Relaxed structures: Cmcm TaB(010) on Fm-3m Cu(100)

5 cells of TaB(010) on 8 of Cu(100), with [201] along [001]; the film is strained by +1.3% and −2.5% in the plane and +0.5% along its normal. The learned potential PET-MAD placed the film on the substrate, for up to three pairs of terminations. DFT then relaxed up to 6 Å on each side of the interface, with the rest of the substrate held and the rest of the film rigid, and the same atoms of each slab alone.

The interface (30 B, 56 Cu and 30 Ta atoms), relaxed in r2SCAN+rVV10:
116
Lattice="5.0479 5.0479 0 -5.0479 5.0479 0 0 0 38.4" pbc="T T F"
Cu 0 2.523 7.293
Cu -2.524 5.047 7.293
Cu 0 5.047 7.293
Cu 2.524 5.047 7.293
Cu -2.524 7.571 7.293
Cu 0 7.571 7.293
Cu 2.524 7.571 7.293
Cu 0 10.095 7.293
Cu 1.261 1.261 9.011
Cu -1.263 3.784 9.011
Cu 1.261 3.784 9.011
Cu 3.785 3.785 9.011
Cu -1.263 6.308 9.011
Cu 1.261 6.308 9.011
Cu 3.785 6.308 9.011
Cu 1.261 8.832 9.011
Cu 0.001 0.001 10.789
Cu -2.523 2.525 10.789
Cu 0.001 2.525 10.789
Cu 2.525 2.525 10.789
Cu -2.523 5.049 10.789
Cu 0.001 5.049 10.789
Cu 2.525 5.049 10.789
Cu 0.001 7.573 10.789
Cu -1.262 1.262 12.543
Cu 1.262 1.262 12.543
Cu -3.786 3.786 12.543
Cu -1.262 3.786 12.543
Cu 1.262 3.786 12.543
Cu 3.786 3.786 12.543
Cu -1.262 6.31 12.543
Cu 1.262 6.31 12.543
Cu -2.511 2.525 14.285
Cu -0.003 2.522 14.296
Cu 2.522 2.527 14.296
Cu -2.52 5.049 14.296
Cu -0.012 5.046 14.285
Cu 2.527 5.035 14.287
Cu -0.003 7.584 14.287
Cu 0.003 10.092 14.296
Cu -3.767 3.774 15.977
Cu 1.244 3.797 15.977
Cu -1.252 6.325 15.978
Cu 3.777 6.294 15.978
Cu 1.263 6.309 16.103
Cu -1.261 3.786 16.21
Cu 3.787 3.786 16.205
Cu -3.785 6.309 16.157
Cu 0.281 4.814 17.92
Cu 2.763 5.324 17.921
Cu -0.237 7.296 17.921
Cu 2.245 7.805 17.921
Cu -0.349 2.005 18.01
Cu 2.012 2.883 18.013
Cu -4.532 4.688 18.014
Cu -2.172 5.567 18.01
B -3.784 6.31 19.431
B -1.746 2.27 19.642
B 2.273 4.278 19.644
B -0.774 5.302 19.642
B 0.254 8.341 19.644
Ta 1.264 6.31 20.122
Ta 0.254 3.304 20.196
Ta -2.774 4.267 20.196
Ta 4.277 5.305 20.198
Ta -1.749 7.314 20.198
Ta -1.765 2.265 22.025
Ta 2.27 4.289 22.023
Ta -0.755 5.307 22.025
Ta -3.784 6.31 21.987
Ta 0.258 8.33 22.023
B 0.251 3.279 22.715
B -2.771 4.292 22.715
B 4.295 5.296 22.717
B 1.264 6.31 22.704
B -1.768 7.324 22.717
B 1.77 2.771 23.814
B -1.26 3.786 23.824
B -4.29 4.801 23.814
B 2.777 5.803 23.823
B -0.25 6.816 23.823
Ta -0.249 1.768 24.531
Ta 0.759 4.795 24.532
Ta -2.271 5.803 24.531
Ta 1.769 7.824 24.532
Ta -1.26 8.834 24.538
Ta 1.769 2.776 26.353
Ta -1.26 3.786 26.353
Ta -4.289 4.795 26.353
Ta 2.778 5.805 26.353
Ta -0.25 6.814 26.353
B -0.25 1.766 27.068
B 0.76 4.795 27.068
B -2.269 5.804 27.068
B 1.769 7.824 27.068
B -1.26 8.833 27.068
B -1.765 2.271 28.166
B 2.274 4.29 28.166
B -0.755 5.299 28.166
B -3.784 6.309 28.166
B 0.255 8.328 28.166
Ta 0.255 3.28 28.843
Ta -2.773 4.29 28.843
Ta 4.294 5.299 28.843
Ta 1.265 6.309 28.843
Ta -1.764 7.318 28.843
Ta -1.762 2.27 30.747
Ta 2.276 4.289 30.747
Ta -0.753 5.299 30.747
Ta -3.781 6.308 30.747
Ta 0.257 8.328 30.747
B 0.257 3.279 31.124
B -2.772 4.289 31.124
B 4.295 5.298 31.124
B 1.266 6.308 31.124
B -1.762 7.317 31.124

The strained slab of Cmcm TaB(010) alone (30 B and 30 Ta atoms), relaxed in r2SCAN+rVV10:
60
Lattice="5.0479 5.0479 0 -5.0479 5.0479 0 0 0 25.6" pbc="T T F"
B -1.762 2.273 7.056
B 2.276 4.292 7.056
B -0.753 5.301 7.056
B -3.782 6.311 7.056
B 0.257 8.33 7.056
Ta 0.257 3.282 7.473
Ta -2.772 4.292 7.473
Ta 4.295 5.301 7.473
Ta 1.266 6.311 7.473
Ta -1.762 7.321 7.473
Ta -1.763 2.273 9.395
Ta 2.276 4.292 9.395
Ta -0.753 5.301 9.395
Ta -3.782 6.311 9.395
Ta 0.257 8.33 9.395
B 0.257 3.282 10.051
B -2.772 4.292 10.051
B 4.295 5.301 10.051
B 1.266 6.311 10.051
B -1.763 7.321 10.051
B 1.771 2.777 11.179
B -1.258 3.787 11.179
B -4.287 4.797 11.179
B 2.78 5.806 11.179
B -0.248 6.816 11.179
Ta -0.248 1.768 11.89
Ta 0.761 4.797 11.89
Ta -2.267 5.806 11.89
Ta 1.771 7.825 11.89
Ta -1.258 8.835 11.89
Ta 1.771 2.778 13.71
Ta -1.258 3.787 13.71
Ta -4.287 4.797 13.71
Ta 2.78 5.806 13.71
Ta -0.248 6.816 13.71
B -0.248 1.768 14.425
B 0.762 4.796 14.425
B -2.267 5.806 14.425
B 1.771 7.825 14.425
B -1.257 8.835 14.425
B -1.762 2.272 15.524
B 2.276 4.291 15.524
B -0.753 5.301 15.524
B -3.782 6.311 15.524
B 0.257 8.33 15.524
Ta 0.258 3.282 16.2
Ta -2.771 4.291 16.2
Ta 4.296 5.301 16.2
Ta 1.267 6.31 16.2
Ta -1.762 7.32 16.2
Ta -1.76 2.272 18.104
Ta 2.278 4.291 18.104
Ta -0.75 5.3 18.104
Ta -3.779 6.31 18.104
Ta 0.259 8.329 18.104
B 0.259 3.28 18.481
B -2.77 4.29 18.481
B 4.297 5.3 18.481
B 1.269 6.309 18.481
B -1.76 7.319 18.481

The interface (30 B, 56 Cu and 30 Ta atoms), relaxed in r2SCAN+rVV10:
116
Lattice="5.0479 5.0479 0 -5.0479 5.0479 0 0 0 38.4" pbc="T T F"
Cu 0 2.523 7.279
Cu -2.524 5.047 7.279
Cu 0 5.047 7.279
Cu 2.524 5.047 7.279
Cu -2.524 7.571 7.279
Cu 0 7.571 7.279
Cu 2.524 7.571 7.279
Cu 0 10.095 7.279
Cu 1.261 1.261 8.998
Cu -1.263 3.784 8.998
Cu 1.261 3.784 8.998
Cu 3.785 3.785 8.998
Cu -1.263 6.308 8.998
Cu 1.261 6.308 8.998
Cu 3.785 6.308 8.998
Cu 1.261 8.832 8.998
Cu 0.001 0.001 10.775
Cu -2.523 2.525 10.775
Cu 0.001 2.525 10.775
Cu 2.525 2.525 10.775
Cu -2.523 5.049 10.775
Cu 0.001 5.049 10.775
Cu 2.525 5.049 10.775
Cu 0.001 7.573 10.775
Cu -1.262 1.262 12.529
Cu 1.262 1.262 12.529
Cu -3.786 3.786 12.529
Cu -1.262 3.786 12.529
Cu 1.262 3.786 12.529
Cu 3.786 3.786 12.529
Cu -1.262 6.31 12.529
Cu 1.262 6.31 12.529
Cu 0.005 0.024 14.26
Cu -0.028 2.527 14.264
Cu 2.498 2.548 14.322
Cu -2.549 5.015 14.317
Cu 0.03 5.013 14.319
Cu 2.553 5.035 14.261
Cu 2.52 7.538 14.261
Cu 0.027 7.59 14.318
Cu -1.258 6.294 15.886
Cu 1.021 1.33 16.06
Cu -1.336 3.523 16.079
Cu 1.255 3.778 16.132
Cu 3.861 4.027 16.067
Cu 1.528 6.221 16.071
Cu 1.261 8.819 16.111
Cu 3.799 6.288 17.149
Cu -0.296 4.893 17.643
Cu -2.69 5.3 17.615
Cu 0.171 7.275 17.614
Cu -2.229 7.703 17.616
Cu 0.622 2.245 18.449
Cu 1.944 5.197 18.427
Cu -0.224 9.458 18.446
Cu -2.271 3.097 18.453
Ta -3.245 5.272 20.05
Ta 0.757 7.227 20.043
Ta 2.819 3.204 20.055
Ta -0.253 4.247 20.058
Ta 3.799 6.255 20.065
B 0.772 2.225 20.848
B -2.269 3.218 20.835
B 1.79 5.226 20.847
B -0.219 9.285 20.835
B -1.243 6.249 20.888
B -0.743 2.717 21.834
B 3.304 4.736 21.831
B 1.28 8.774 21.818
B 0.271 5.741 21.854
B -2.758 6.758 21.855
Ta 0.272 0.697 22.597
Ta 1.281 3.726 22.602
Ta -1.752 4.732 22.603
Ta 2.288 6.755 22.597
Ta -0.735 7.768 22.602
Ta -0.739 2.715 24.436
Ta 3.3 4.737 24.436
Ta 0.27 5.743 24.439
Ta -2.757 6.756 24.439
Ta 1.28 8.773 24.439
B 0.271 0.697 25.165
B 1.28 3.726 25.165
B -1.748 4.735 25.165
B 2.29 6.754 25.165
B -0.739 7.764 25.165
B 2.794 3.221 26.217
B -0.234 4.231 26.217
B -3.263 5.24 26.217
B 3.804 6.25 26.217
B 0.775 7.259 26.217
Ta 0.775 2.212 26.949
Ta -2.253 3.221 26.949
Ta 1.785 5.241 26.949
Ta -1.244 6.25 26.949
Ta -0.234 9.279 26.949
Ta 2.794 3.22 28.754
Ta -0.235 4.23 28.754
Ta -3.264 5.239 28.754
Ta 3.803 6.249 28.754
Ta 0.775 7.258 28.754
B 0.773 2.211 29.514
B -2.256 3.22 29.514
B 1.783 5.239 29.514
B -1.246 6.249 29.514
B -0.236 9.277 29.514
B -0.742 2.715 30.489
B 3.296 4.734 30.489
B 0.267 5.744 30.489
B -2.761 6.753 30.489
B 1.277 8.773 30.489
Ta 0.268 0.697 31.261
Ta 1.277 3.725 31.261
Ta -1.752 4.735 31.261
Ta 2.287 6.754 31.261
Ta -0.742 7.764 31.261

The strained slab of Cmcm TaB(010) alone (30 B and 30 Ta atoms), relaxed in r2SCAN+rVV10:
60
Lattice="5.0479 5.0479 0 -5.0479 5.0479 0 0 0 25.6" pbc="T T F"
Ta 2.798 3.196 7.182
Ta -0.23 4.205 7.182
Ta -3.259 5.215 7.182
Ta 3.808 6.225 7.182
Ta 0.779 7.234 7.182
B 0.779 2.186 7.955
B -2.249 3.196 7.955
B 1.789 5.215 7.955
B -1.24 6.225 7.955
B -0.23 9.253 7.955
B -0.735 2.691 8.92
B 3.303 4.71 8.92
B 0.275 5.72 8.92
B -2.754 6.729 8.92
B 1.284 8.748 8.92
Ta 0.275 0.672 9.7
Ta 1.284 3.701 9.7
Ta -1.745 4.71 9.7
Ta 2.294 6.729 9.7
Ta -0.735 7.739 9.7
Ta -0.735 2.691 11.554
Ta 3.303 4.71 11.554
Ta 0.275 5.72 11.554
Ta -2.754 6.729 11.554
Ta 1.284 8.749 11.554
B 0.275 0.672 12.276
B 1.284 3.701 12.276
B -1.744 4.71 12.276
B 2.294 6.729 12.276
B -0.735 7.739 12.276
B 2.798 3.196 13.328
B -0.23 4.206 13.328
B -3.259 5.215 13.328
B 3.808 6.225 13.328
B 0.779 7.234 13.328
Ta 0.779 2.187 14.06
Ta -2.25 3.196 14.06
Ta 1.789 5.216 14.06
Ta -1.24 6.225 14.06
Ta -0.23 9.254 14.06
Ta 2.798 3.195 15.864
Ta -0.231 4.205 15.864
Ta -3.26 5.214 15.864
Ta 3.807 6.224 15.864
Ta 0.778 7.233 15.864
B 0.777 2.186 16.624
B -2.252 3.195 16.624
B 1.787 5.214 16.624
B -1.242 6.224 16.624
B -0.233 9.252 16.624
B -0.738 2.69 17.6
B 3.3 4.709 17.6
B 0.271 5.719 17.6
B -2.757 6.728 17.6
B 1.281 8.748 17.6
Ta 0.271 0.672 18.372
Ta 1.281 3.7 18.372
Ta -1.748 4.71 18.372
Ta 2.29 6.729 18.372
Ta -0.738 7.739 18.372
